Relaxed point defects in SiZn2AlPSe4 (I-4)

Each is one defect in a periodic cell, named by the atoms that it adds and removes. Nearby atoms may have rearranged, and its site needn't be the most stable one. Unless it was free, the lattice is the bulk crystal's, which may come from another functional.

Se in place of one Al atom (Al15P16Se65Si16Zn32, charge +1), relaxed in r2SCAN:
144
Lattice="10.8384 0 0 0 10.8384 0 2.7096 2.7096 27.6397" pbc="T T T"
Si 10.836 0 0.011
Zn 2.709 2.716 0.006
Zn 8.131 2.711 0.007
Si 0.002 5.422 0.01
Si 5.419 5.423 0.011
Zn 2.706 8.131 0.002
Zn 8.13 8.134 0.003
Si 5.419 10.837 0.011
P 1.267 1.374 1.296
P 6.686 1.373 1.298
P 9.573 4.049 1.298
P 4.154 4.05 1.299
P 1.268 6.793 1.299
P 6.687 6.795 1.298
P 4.152 9.466 1.297
P 9.571 9.468 1.299
Si 5.421 2.712 2.606
Si 10.84 2.712 2.605
Zn 2.711 5.423 2.565
Zn 8.132 5.424 2.565
Si 5.42 8.131 2.607
Si 10.84 8.132 2.606
Zn 2.711 10.841 2.564
Zn 8.131 10.842 2.565
Se 4.012 1.552 4.006
Se 9.431 1.554 4.007
Se 1.412 3.869 4.006
Se 6.831 3.872 4.005
Se 4.013 6.971 4.007
Se 9.432 6.974 4.008
Se 1.412 9.289 4.007
Se 6.831 9.29 4.005
Zn 5.425 5.424 5.316
Zn 10.844 5.423 5.314
Zn 5.425 10.843 5.314
Zn 10.844 10.844 5.314
Se 1.431 1.415 6.745
Se 6.851 1.413 6.745
Se 3.992 4.008 6.739
Se 9.413 4.008 6.74
Se 1.432 6.835 6.741
Se 6.851 6.836 6.743
Se 3.994 9.429 6.743
Se 9.412 9.431 6.741
Al 5.419 2.711 8.186
Al 10.837 2.711 8.19
Al 2.711 5.419 8.189
Al 8.129 5.418 8.189
Al 5.419 8.129 8.19
Al 10.837 8.13 8.186
Al 2.71 10.837 8.192
Al 8.13 10.838 8.195
Se 4.142 1.266 9.642
Se 9.554 1.273 9.649
Se 1.281 4.155 9.643
Se 6.696 4.157 9.641
Se 4.137 6.685 9.645
Se 9.561 6.683 9.641
Se 1.277 9.572 9.643
Se 6.704 9.566 9.648
Zn 2.715 2.714 11.006
Zn 8.123 2.72 11.015
Zn 2.706 8.129 11.01
Zn 8.134 8.12 11.016
Se 6.613 1.353 12.41
Se 12.03 1.356 12.391
Se 4.223 4.078 12.409
Se 9.636 4.085 12.41
Se 6.62 6.758 12.41
Se 12.034 6.765 12.408
Se 4.23 9.488 12.394
Se 9.644 9.49 12.412
Si 5.414 2.714 13.812
Si 10.841 2.72 13.802
Zn 2.71 5.421 13.808
Zn 8.133 5.426 13.817
Si 5.415 8.122 13.804
Si 10.846 8.13 13.812
Zn 2.712 10.843 13.769
Zn 8.127 10.839 13.796
Se 4.019 1.53 15.213
Se 9.458 1.534 15.213
Se 6.781 3.905 15.246
Se 12.22 3.889 15.225
Se 9.478 6.945 15.249
Se 4.035 6.953 15.226
Se 6.796 9.308 15.215
Se 12.237 9.318 15.214
Zn 5.372 10.804 16.498
Zn 10.873 10.873 16.501
Zn 5.408 5.449 16.568
Zn 10.85 5.397 16.565
Se 9.445 9.328 17.846
Se 6.806 12.349 17.838
Se 3.976 4.018 17.977
Se 9.412 3.999 18.013
Se 6.845 6.845 18.015
Se 12.281 6.827 17.975
Se 4.008 9.428 18.005
Se 12.245 12.246 18.004
Al 5.389 2.741 19.438
Al 2.707 5.421 19.448
Al 10.871 8.1 19.441
Al 2.71 10.839 19.439
Se 8.128 10.84 19.436
Al 10.874 2.753 19.461
Al 8.129 5.42 19.453
Al 5.383 8.089 19.464
Se 6.725 4.116 20.892
Se 12.148 4.162 20.922
Se 4.11 6.673 20.92
Se 9.535 6.721 20.891
Se 12.122 9.562 20.882
Se 4.141 12.114 20.879
Se 9.677 12.182 21.046
Se 6.578 9.493 21.052
Zn 2.73 2.709 22.327
Zn 2.687 8.118 22.33
Zn 8.115 2.738 22.392
Zn 8.138 8.093 22.389
Se 4.259 4.108 23.636
Se 9.684 4.133 23.647
Se 6.569 6.704 23.649
Se 11.992 6.728 23.638
Se 4.249 9.515 23.625
Se 9.677 9.527 23.638
Se 6.573 12.147 23.639
Se 12.002 12.16 23.625
Si 5.416 2.712 25.057
Si 10.834 2.715 25.056
Zn 2.705 5.415 25.073
Zn 8.126 5.416 25.094
Si 5.416 8.121 25.055
Si 10.835 8.126 25.058
Zn 2.706 10.836 25.081
Zn 8.123 10.834 25.077
P 12.179 3.979 26.349
P 4.071 6.857 26.347
P 6.756 9.396 26.346
P 12.177 9.396 26.348
P 4.074 12.28 26.346
P 9.494 12.277 26.343
P 6.757 3.977 26.355
P 9.495 6.86 26.354

P in place of one Se atom (Al16P17Se63Si16Zn32, charge -1), relaxed in r2SCAN:
144
Lattice="10.8384 0 0 0 10.8384 0 2.7096 2.7096 27.6397" pbc="T T T"
Si 0.008 0.014 0.025
Si 5.421 0.004 0.016
Zn 2.707 2.709 0.02
Zn 8.142 2.724 0.011
Si 5.419 5.418 0.02
Si 10.832 5.421 0.027
Zn 2.707 8.128 0.013
Zn 8.132 8.135 0.008
P 1.256 1.388 1.315
P 6.69 1.379 1.297
P 9.581 4.043 1.312
P 4.145 4.062 1.304
P 1.277 6.785 1.308
P 6.69 6.795 1.3
P 4.152 9.471 1.303
P 9.576 9.469 1.299
Si 5.417 2.721 2.597
Zn 2.591 5.296 2.644
Zn 8.152 5.433 2.564
Si 5.415 8.124 2.606
Si 10.839 8.122 2.603
Zn 2.697 10.849 2.561
Zn 8.146 10.855 2.566
Si 10.918 2.789 2.685
Se 4.013 1.557 4.004
Se 9.425 1.559 4.002
P 1.458 3.818 4.027
Se 6.833 3.871 4.003
Se 3.996 6.966 3.98
Se 9.448 6.972 4.019
Se 1.411 9.285 4.008
Se 6.845 9.275 3.999
Zn 10.936 5.294 5.154
Zn 5.407 5.428 5.271
Zn 5.425 10.834 5.264
Zn 10.83 10.857 5.273
Se 1.422 1.403 6.745
Se 6.835 1.404 6.74
Se 4.001 4.014 6.744
Se 9.416 4.022 6.741
Se 1.398 6.808 6.73
Se 6.837 6.822 6.741
Se 3.994 9.432 6.736
Se 9.418 9.436 6.742
Al 5.417 2.712 8.184
Al 10.826 2.717 8.17
Al 2.696 5.427 8.17
Al 8.134 5.411 8.181
Al 5.413 8.127 8.177
Al 10.841 8.116 8.171
Al 2.703 10.834 8.186
Al 8.128 10.839 8.182
Se 4.134 1.266 9.643
Se 9.559 1.265 9.64
Se 1.279 4.151 9.637
Se 6.698 4.153 9.646
Se 4.135 6.684 9.636
Se 9.55 6.69 9.643
Se 1.277 9.563 9.642
Se 6.697 9.57 9.638
Zn 2.707 2.714 11.004
Zn 8.131 2.709 11.004
Zn 2.711 8.126 11.006
Zn 8.126 8.132 11.008
Se 6.621 1.35 12.408
Se 12.039 1.351 12.409
Se 4.219 4.069 12.411
Se 9.639 4.069 12.41
Se 6.618 6.77 12.41
Se 12.039 6.769 12.41
Se 4.219 9.488 12.41
Se 9.638 9.49 12.411
Si 5.418 2.707 13.817
Si 10.838 2.709 13.818
Zn 2.709 5.417 13.812
Zn 8.128 5.418 13.81
Si 5.417 8.128 13.818
Si 10.837 8.128 13.817
Zn 2.709 10.837 13.81
Zn 8.128 10.838 13.812
Se 4.045 1.519 15.23
Se 9.466 1.52 15.231
Se 6.789 3.899 15.229
Se 12.209 3.899 15.232
Se 4.045 6.938 15.231
Se 9.464 6.939 15.23
Se 6.789 9.319 15.23
Se 12.208 9.319 15.23
Zn 5.422 5.422 16.583
Zn 10.84 5.423 16.583
Zn 5.421 10.843 16.582
Zn 10.841 10.842 16.583
Se 3.993 4.006 18
Se 9.412 4.006 17.999
Se 6.85 6.834 18.002
Se 12.269 6.834 18.001
Se 3.992 9.426 17.999
Se 9.412 9.425 18
Se 6.85 12.254 18.001
Se 12.27 12.254 18.002
Al 5.42 2.71 19.454
Al 10.839 2.71 19.454
Al 2.711 5.419 19.453
Al 8.13 5.418 19.453
Al 5.419 8.129 19.453
Al 10.839 8.129 19.454
Al 2.71 10.837 19.453
Al 8.13 10.837 19.453
Se 6.709 4.145 20.899
Se 12.129 4.144 20.899
Se 4.131 6.693 20.898
Se 9.548 6.694 20.899
Se 6.709 9.563 20.898
Se 12.129 9.562 20.9
Se 4.13 12.113 20.898
Se 9.55 12.112 20.898
Zn 2.705 2.704 22.328
Zn 8.124 2.703 22.325
Zn 2.707 8.122 22.327
Zn 8.124 8.124 22.327
Se 4.251 4.1 23.637
Se 9.67 4.101 23.633
Se 6.578 6.735 23.639
Se 11.999 6.733 23.635
Se 4.253 9.521 23.634
Se 9.672 9.52 23.635
Se 6.581 12.154 23.639
Se 11.999 12.152 23.639
Si 5.415 2.709 25.063
Si 10.836 2.712 25.058
Zn 2.706 5.419 25.08
Zn 8.125 5.417 25.078
Si 5.413 8.129 25.063
Si 10.837 8.128 25.06
Zn 2.709 10.835 25.079
Zn 8.125 10.833 25.077
P 9.492 12.278 26.35
P 6.76 3.98 26.353
P 12.18 3.978 26.351
P 4.071 6.86 26.356
P 9.493 6.859 26.351
P 6.761 9.397 26.353
P 12.18 9.4 26.351
P 4.072 12.28 26.355

P in place of one Zn atom (Al16P17Se64Si16Zn31, charge +3), relaxed in r2SCAN:
144
Lattice="10.8384 0 0 0 10.8384 0 2.7096 2.7096 27.6397" pbc="T T T"
Zn 2.71 2.714 0.004
Zn 2.711 8.13 0.017
P 8.127 8.127 0.003
Si 5.409 0.011 0.06
Si 0.007 5.41 0.062
P 1.243 1.347 1.297
P 6.691 1.389 1.291
P 9.565 4.029 1.29
P 4.176 4.075 1.298
P 1.268 6.785 1.308
P 6.762 6.847 1.305
P 9.492 9.409 1.303
P 4.151 9.473 1.308
Si 5.422 2.725 2.621
Si 10.836 2.697 2.62
Zn 2.707 5.397 2.583
Zn 8.205 5.396 2.614
Zn 2.712 10.86 2.582
Zn 8.054 10.863 2.616
Si 10.815 8.023 2.655
Si 5.443 8.237 2.657
Se 4.094 6.95 3.948
Se 1.323 9.31 3.949
Se 9.433 1.512 3.989
Se 4.022 1.557 4.004
Se 1.397 3.863 4.006
Se 6.825 3.911 3.99
Se 9.417 6.935 4.065
Se 6.843 9.323 4.068
Zn 5.444 5.418 5.447
Zn 10.81 10.842 5.447
Zn 10.859 5.384 5.452
Zn 5.396 10.872 5.451
Se 1.443 1.421 6.738
Se 6.865 1.445 6.746
Se 3.974 3.996 6.738
Se 9.39 3.974 6.749
Se 1.452 6.851 6.732
Se 3.965 9.404 6.732
Se 6.875 6.85 6.756
Se 9.382 9.407 6.757
Al 5.417 2.717 8.223
Al 10.841 2.702 8.223
Al 2.712 5.425 8.215
Al 8.134 5.411 8.226
Al 5.416 8.133 8.219
Al 10.841 8.125 8.219
Al 2.708 10.832 8.215
Al 8.122 10.847 8.226
Se 4.129 1.274 9.641
Se 1.29 4.146 9.641
Se 4.135 6.694 9.646
Se 9.557 6.69 9.648
Se 1.284 9.564 9.646
Se 6.7 9.567 9.648
Se 9.556 1.268 9.654
Se 6.702 4.15 9.656
Zn 2.712 2.712 11.078
Zn 8.131 2.711 11.079
Zn 2.711 8.131 11.079
Zn 8.131 8.132 11.076
Se 6.608 1.338 12.408
Se 12.028 1.339 12.408
Se 4.233 4.083 12.409
Se 9.653 4.083 12.409
Se 6.609 6.758 12.407
Se 12.029 6.757 12.408
Se 4.232 9.504 12.409
Se 9.653 9.503 12.409
Si 5.42 2.709 13.821
Si 10.839 2.71 13.821
Zn 2.712 5.42 13.814
Zn 8.13 5.42 13.812
Si 5.419 8.13 13.819
Si 10.839 8.128 13.82
Zn 2.711 10.84 13.814
Zn 8.131 10.839 13.813
Se 4.035 1.532 15.229
Se 9.456 1.53 15.23
Se 6.803 3.891 15.227
Se 12.223 3.89 15.227
Se 4.037 6.95 15.228
Se 9.455 6.949 15.228
Se 6.804 9.308 15.226
Se 12.22 9.311 15.228
Zn 5.421 5.42 16.535
Zn 10.84 5.42 16.533
Zn 5.421 10.84 16.531
Zn 10.839 10.839 16.541
Se 3.994 4.012 17.996
Se 9.415 4.006 17.99
Se 6.845 6.827 17.997
Se 12.263 6.831 17.991
Se 3.989 9.424 17.98
Se 9.409 9.421 17.991
Se 6.85 12.253 17.981
Se 12.267 12.255 17.99
Al 5.427 2.711 19.413
Al 10.843 2.714 19.42
Al 2.704 5.42 19.426
Al 8.134 5.415 19.425
Al 5.409 8.126 19.415
Al 10.834 8.124 19.42
Al 2.717 10.841 19.414
Al 8.119 10.832 19.415
Se 6.693 4.163 20.902
Se 12.112 4.164 20.912
Se 4.139 6.678 20.904
Se 9.567 6.67 20.909
Se 6.675 9.581 20.894
Se 12.104 9.594 20.885
Se 4.165 12.089 20.891
Se 9.57 12.083 20.884
Zn 2.75 2.722 22.179
Zn 8.123 2.683 22.172
Zn 8.095 8.11 22.179
Zn 2.704 8.152 22.178
Se 4.261 4.095 23.635
Se 6.577 6.745 23.635
Se 9.644 9.54 23.582
Se 12.034 12.135 23.582
Se 9.647 4.026 23.69
Se 12.024 6.805 23.692
Se 4.216 9.516 23.654
Se 6.618 12.16 23.653
Si 5.422 2.706 25.031
Si 10.934 2.686 24.992
Zn 2.727 5.404 25.048
Zn 8.109 5.428 25.046
Si 5.412 8.131 25.032
Si 10.738 8.149 24.992
Zn 8.103 10.768 25.013
Zn 2.733 10.907 25.017
P 6.784 3.958 26.341
P 12.179 3.974 26.338
P 4.048 6.881 26.341
P 9.493 6.861 26.337
P 6.749 9.41 26.354
P 12.117 9.475 26.352
P 9.555 12.2 26.353
P 4.088 12.266 26.356
Si 2.712 2.712 27.592
Zn 10.836 5.418 27.622
Si 8.126 8.126 27.59

P in place of one Zn atom (Al16P17Se64Si16Zn31, charge +1), relaxed in r2SCAN:
144
Lattice="10.8384 0 0 0 10.8384 0 2.7096 2.7096 27.6397" pbc="T T T"
Si 10.821 5.439 0.058
Si 5.434 10.818 0.059
P 8.13 8.13 0.249
P 6.553 6.658 1.16
P 9.702 9.6 1.16
P 1.36 1.446 1.317
P 6.688 1.378 1.299
P 4.058 3.976 1.322
P 9.567 4.039 1.296
P 1.271 6.803 1.3
P 4.145 9.455 1.3
Zn 8.087 5.418 2.499
Zn 8.17 10.839 2.502
Si 5.393 2.691 2.612
Si 10.864 2.73 2.611
Zn 2.682 5.41 2.584
Si 5.425 8.097 2.553
Si 10.832 8.163 2.553
Zn 2.735 10.852 2.58
Se 9.395 6.992 3.912
Se 6.863 9.264 3.914
Se 4.031 1.525 4.039
Se 9.443 1.536 3.966
Se 1.388 3.893 4.04
Se 6.816 3.884 3.967
Se 4.031 6.963 3.969
Se 1.39 9.297 3.968
Zn 5.425 5.418 5.326
Zn 10.794 5.457 5.311
Zn 5.455 10.791 5.311
Zn 10.836 10.842 5.326
Se 1.428 1.41 6.727
Se 6.853 1.398 6.721
Se 3.993 4.009 6.727
Se 9.398 4.014 6.725
Se 1.415 6.837 6.722
Se 6.85 6.834 6.728
Se 3.999 9.414 6.725
Se 9.41 9.424 6.729
Al 5.423 2.704 8.18
Al 10.835 2.714 8.181
Al 2.705 5.422 8.182
Al 8.126 5.421 8.194
Al 5.422 8.125 8.193
Al 10.837 8.131 8.192
Al 2.715 10.835 8.183
Al 8.132 10.836 8.192
Se 4.135 1.272 9.628
Se 9.555 1.277 9.632
Se 1.286 4.147 9.628
Se 6.702 4.141 9.632
Se 4.128 6.691 9.632
Se 9.553 6.691 9.638
Se 1.291 9.567 9.632
Se 6.705 9.567 9.637
Zn 2.707 2.707 11.042
Zn 8.127 2.707 11.046
Zn 2.709 8.128 11.048
Zn 8.128 8.129 11.047
Se 6.612 1.342 12.41
Se 12.03 1.342 12.407
Se 4.225 4.074 12.404
Se 9.644 4.075 12.406
Se 6.612 6.762 12.408
Se 12.032 6.763 12.41
Se 4.226 9.494 12.41
Se 9.646 9.495 12.408
Si 5.418 2.711 13.82
Si 10.84 2.711 13.819
Zn 2.713 5.419 13.812
Zn 8.129 5.418 13.812
Si 5.42 8.128 13.822
Si 10.838 8.13 13.821
Zn 2.711 10.841 13.813
Zn 8.131 10.839 13.814
Se 4.045 1.525 15.231
Se 9.465 1.525 15.229
Se 6.793 3.899 15.23
Se 12.214 3.9 15.229
Se 4.045 6.941 15.232
Se 9.463 6.941 15.229
Se 6.794 9.317 15.231
Se 12.213 9.318 15.23
Zn 5.42 5.421 16.575
Zn 10.838 5.42 16.572
Zn 5.419 10.841 16.573
Zn 10.84 10.842 16.573
Se 3.997 4.012 18.019
Se 9.412 4.006 18.006
Se 6.843 6.828 18.02
Se 12.265 6.832 18.006
Se 3.988 9.422 17.999
Se 9.403 9.42 17.993
Se 6.851 12.256 18
Se 12.275 12.26 17.995
Al 10.847 2.712 19.441
Al 10.83 8.128 19.44
Al 2.714 10.843 19.439
Al 8.124 10.833 19.439
Al 5.432 2.713 19.453
Al 2.705 5.423 19.458
Al 8.134 5.415 19.458
Al 5.407 8.127 19.452
Se 6.724 4.139 20.927
Se 12.121 4.148 20.92
Se 4.115 6.7 20.925
Se 9.561 6.685 20.916
Se 6.689 9.575 20.904
Se 12.107 9.583 20.889
Se 4.152 12.098 20.902
Se 9.57 12.092 20.887
Zn 2.742 2.711 22.267
Zn 8.165 2.68 22.278
Zn 8.102 8.118 22.263
Zn 2.678 8.16 22.279
Se 4.27 4.099 23.637
Se 6.566 6.74 23.634
Se 9.63 9.546 23.638
Se 12.043 12.13 23.637
Se 9.704 4.007 23.728
Se 11.972 6.833 23.724
Se 4.176 9.556 23.677
Se 6.664 12.124 23.675
Si 5.46 2.694 25.023
Zn 2.704 5.434 25.044
Zn 8.129 5.404 25.042
Si 5.375 8.142 25.023
Si 10.957 2.658 25.1
Si 10.716 8.177 25.099
Zn 8.143 10.769 25.143
Zn 2.692 10.908 25.142
P 6.804 3.944 26.332
P 4.032 6.893 26.334
P 12.228 4.006 26.362
P 9.442 6.831 26.362
P 6.708 9.36 26.352
P 12.055 9.51 26.447
P 9.619 12.165 26.449
P 4.126 12.316 26.351
Si 2.859 2.838 27.63
Zn 5.421 5.422 27.593
Zn 10.835 5.418 27.628
Si 7.976 8.001 27.632
Zn 5.417 10.839 27.635

P in place of one Zn atom (Al16P17Se64Si16Zn31, charge +2, atomic moments summing to 0.5 μB), relaxed in r2SCAN:
144
Lattice="10.8384 0 0 0 10.8384 0 2.7096 2.7096 27.6397" pbc="T T T"
Zn 2.71 8.13 0.002
Si 10.833 5.424 0.06
P 8.128 8.127 0.109
Si 5.421 10.832 0.057
P 6.64 6.736 1.242
P 9.611 9.523 1.242
P 1.301 1.394 1.309
P 6.687 1.384 1.293
P 4.115 4.022 1.307
P 9.564 4.035 1.295
P 1.272 6.795 1.302
P 4.146 9.464 1.302
Si 5.406 2.707 2.616
Si 10.85 2.714 2.615
Zn 2.695 5.401 2.582
Zn 8.144 5.408 2.561
Si 10.826 8.094 2.605
Si 5.43 8.166 2.606
Zn 2.724 10.856 2.584
Zn 8.108 10.855 2.562
Se 4.026 1.543 4.022
Se 9.438 1.527 3.978
Se 1.393 3.878 4.022
Se 6.819 3.896 3.979
Se 4.054 6.957 3.96
Se 9.406 6.965 3.986
Se 1.361 9.302 3.961
Se 6.853 9.292 3.987
Zn 5.432 5.422 5.384
Zn 10.834 5.425 5.383
Zn 5.433 10.842 5.381
Zn 10.828 10.846 5.387
Se 1.437 1.418 6.737
Se 6.864 1.425 6.739
Se 3.987 4.005 6.735
Se 9.399 3.998 6.737
Se 1.437 6.847 6.733
Se 6.861 6.84 6.744
Se 3.99 9.415 6.73
Se 9.399 9.42 6.743
Al 5.42 2.711 8.205
Al 10.837 2.709 8.205
Al 2.709 5.423 8.202
Al 8.132 5.416 8.212
Al 5.42 8.129 8.208
Al 10.838 8.129 8.208
Al 2.713 10.834 8.201
Al 8.129 10.841 8.213
Se 4.132 1.273 9.638
Se 9.557 1.272 9.647
Se 1.287 4.147 9.638
Se 6.702 4.148 9.646
Se 4.132 6.692 9.642
Se 9.556 6.69 9.647
Se 1.288 9.567 9.641
Se 6.702 9.568 9.646
Zn 2.711 2.712 11.062
Zn 8.131 2.712 11.063
Zn 2.712 8.132 11.064
Zn 8.131 8.132 11.063
Se 6.612 1.342 12.408
Se 12.031 1.342 12.408
Se 4.231 4.079 12.409
Se 9.65 4.08 12.41
Se 6.611 6.762 12.407
Se 12.032 6.761 12.408
Se 4.23 9.499 12.411
Se 9.65 9.499 12.41
Si 5.42 2.71 13.821
Si 10.839 2.709 13.821
Zn 2.712 5.419 13.813
Zn 8.129 5.42 13.812
Si 5.42 8.128 13.821
Si 10.839 8.128 13.821
Zn 2.711 10.84 13.814
Zn 8.131 10.839 13.814
Se 4.04 1.528 15.229
Se 9.46 1.526 15.23
Se 6.798 3.895 15.229
Se 12.218 3.894 15.227
Se 4.041 6.945 15.229
Se 9.458 6.945 15.228
Se 6.8 9.312 15.228
Se 12.216 9.313 15.229
Zn 10.838 5.42 16.55
Zn 5.42 5.419 16.554
Zn 5.42 10.838 16.55
Zn 10.838 10.838 16.556
Se 3.993 4.009 18.002
Se 9.412 4.005 17.994
Se 6.845 6.827 18.003
Se 12.264 6.831 17.995
Se 3.988 9.422 17.987
Se 9.405 9.419 17.99
Se 6.851 12.253 17.987
Se 12.271 12.256 17.99
Al 5.429 2.713 19.428
Al 10.843 2.712 19.427
Al 2.706 5.421 19.437
Al 8.132 5.413 19.437
Al 5.408 8.125 19.429
Al 10.833 8.125 19.428
Al 2.715 10.84 19.424
Al 8.122 10.833 19.425
Se 6.707 4.15 20.912
Se 12.116 4.156 20.909
Se 4.128 6.687 20.912
Se 9.56 6.679 20.909
Se 6.68 9.578 20.893
Se 12.112 9.581 20.888
Se 4.159 12.094 20.891
Se 9.562 12.096 20.887
Zn 2.744 2.717 22.215
Zn 8.138 2.691 22.237
Zn 2.695 8.146 22.237
Zn 8.094 8.114 22.218
Se 4.263 4.096 23.635
Se 6.571 6.74 23.635
Se 9.637 9.54 23.607
Se 12.037 12.135 23.603
Se 9.677 4.023 23.713
Se 11.998 6.811 23.712
Se 4.197 9.537 23.665
Se 6.638 12.137 23.665
Si 5.44 2.7 25.026
Si 10.946 2.674 25.042
Zn 8.114 5.417 25.05
Si 5.392 8.135 25.026
Si 10.727 8.16 25.043
Zn 2.719 5.415 25.052
Zn 8.121 10.763 25.075
Zn 2.711 10.909 25.073
P 6.789 3.95 26.34
P 4.043 6.886 26.342
P 12.203 3.987 26.353
P 9.467 6.846 26.352
P 6.726 9.381 26.352
P 12.089 9.491 26.391
P 9.586 12.181 26.392
P 4.107 12.29 26.352
Si 2.785 2.77 27.615
Zn 5.416 5.418 27.634
Zn 10.835 5.418 27.626
Si 8.05 8.065 27.616

P in place of one Al atom (Al15P17Se64Si16Zn32, charge +2), relaxed in r2SCAN:
144
Lattice="10.8384 0 0 0 10.8384 0 2.7096 2.7096 27.6397" pbc="T T T"
Si 5.419 0.006 0.008
Zn 2.709 2.713 0
Zn 8.124 2.71 -0.001
Si 0.007 5.423 0.006
Si 5.416 5.413 0.007
Zn 2.697 8.133 -0.002
Zn 8.137 8.127 -0.001
Si 10.829 10.834 0.005
P 1.263 1.371 1.284
P 6.686 1.375 1.294
P 4.15 4.046 1.294
P 9.571 4.049 1.284
P 1.268 6.793 1.296
P 6.689 6.788 1.284
P 4.147 9.47 1.285
P 9.568 9.466 1.296
Si 5.42 2.712 2.606
Si 10.838 2.712 2.598
Zn 2.713 5.423 2.565
Zn 8.133 5.423 2.564
Si 5.419 8.13 2.594
Si 10.839 8.13 2.606
Zn 2.71 10.844 2.564
Zn 8.129 10.841 2.565
Se 4.013 1.552 4.003
Se 9.431 1.554 3.997
Se 1.411 3.868 3.997
Se 6.831 3.872 4.002
Se 4.015 6.974 3.997
Se 9.432 6.971 4.004
Se 1.41 9.291 4.001
Se 6.827 9.286 3.996
Zn 5.426 5.427 5.316
Zn 10.845 5.42 5.316
Zn 5.425 10.84 5.316
Zn 10.843 10.846 5.315
Se 1.43 1.417 6.747
Se 6.851 1.411 6.747
Se 3.992 4.012 6.743
Se 9.414 4.006 6.744
Se 1.432 6.831 6.746
Se 6.849 6.838 6.747
Se 3.995 9.426 6.745
Se 9.411 9.432 6.744
Al 5.418 2.71 8.185
Al 10.839 2.711 8.193
Al 2.711 5.419 8.196
Al 8.13 5.419 8.188
Al 5.418 8.13 8.194
Al 10.837 8.129 8.185
Al 2.71 10.837 8.19
Al 8.13 10.838 8.199
Se 4.147 1.259 9.646
Se 6.69 4.162 9.643
Se 9.567 6.676 9.645
Se 1.27 9.58 9.645
Se 9.559 1.27 9.657
Se 1.283 4.152 9.656
Se 4.137 6.688 9.657
Se 6.701 9.569 9.659
Zn 2.722 2.705 10.998
Zn 8.126 2.728 10.994
Zn 2.7 8.14 10.998
Zn 8.136 8.114 10.999
Se 6.608 1.363 12.407
Se 12.047 1.355 12.43
Se 4.223 4.066 12.434
Se 9.638 4.092 12.417
Se 6.621 6.753 12.416
Se 12.038 6.779 12.433
Se 4.212 9.49 12.432
Se 9.653 9.483 12.409
Si 5.428 2.713 13.826
Si 10.841 2.731 13.804
Zn 2.712 5.423 13.814
Zn 8.132 5.425 13.827
Si 5.418 8.114 13.804
Si 10.832 8.131 13.826
Zn 2.712 10.843 13.83
Zn 8.131 10.843 13.757
Se 9.423 1.555 15.204
Se 12.225 3.888 15.241
Se 4.034 6.957 15.242
Se 6.838 9.289 15.204
Se 4.061 1.526 15.274
Se 6.802 3.887 15.27
Se 9.457 6.96 15.272
Se 12.202 9.314 15.272
Zn 5.418 5.439 16.537
Zn 10.842 5.406 16.537
Zn 5.411 10.749 16.463
Zn 10.855 10.932 16.455
Se 4.018 4.002 18.003
Se 9.392 4.003 17.998
Se 6.866 6.842 17.997
Se 12.236 6.843 18.003
Se 4.001 9.443 17.989
Se 9.32 9.521 18.042
Se 6.939 12.159 18.046
Se 12.257 12.235 17.989
Al 10.862 2.732 19.392
Al 5.395 8.109 19.393
Al 2.71 10.839 19.447
P 8.13 10.838 19.449
Al 5.391 2.736 19.515
Al 2.708 5.421 19.45
Al 8.127 5.421 19.455
Al 10.862 8.106 19.516
Se 6.727 4.132 20.911
Se 12.118 4.121 20.893
Se 4.141 6.715 20.892
Se 9.528 6.707 20.912
Se 12.129 9.578 20.907
Se 6.796 9.66 20.865
Se 9.458 12.02 20.864
Se 4.124 12.104 20.909
Zn 2.712 2.718 22.363
Zn 8.043 2.718 22.431
Zn 2.698 8.113 22.354
Zn 8.209 8.116 22.434
Se 4.263 4.118 23.626
Se 9.672 4.091 23.594
Se 6.579 6.747 23.595
Se 11.99 6.72 23.626
Se 4.277 9.517 23.585
Se 11.971 12.151 23.586
Se 9.705 9.557 23.653
Se 6.548 12.117 23.652
Si 10.831 2.705 25.046
Si 5.419 8.131 25.048
Zn 2.704 10.833 25.032
Si 5.403 2.713 25.062
Zn 2.704 5.415 25.077
Zn 8.124 5.416 25.059
Si 10.848 8.122 25.063
Zn 8.126 10.837 25.102
P 6.758 3.983 26.336
P 12.172 3.976 26.335
P 4.076 6.859 26.332
P 9.49 6.853 26.333
P 6.755 9.395 26.345
P 12.194 9.401 26.331
P 4.055 12.271 26.327
P 9.497 12.281 26.345
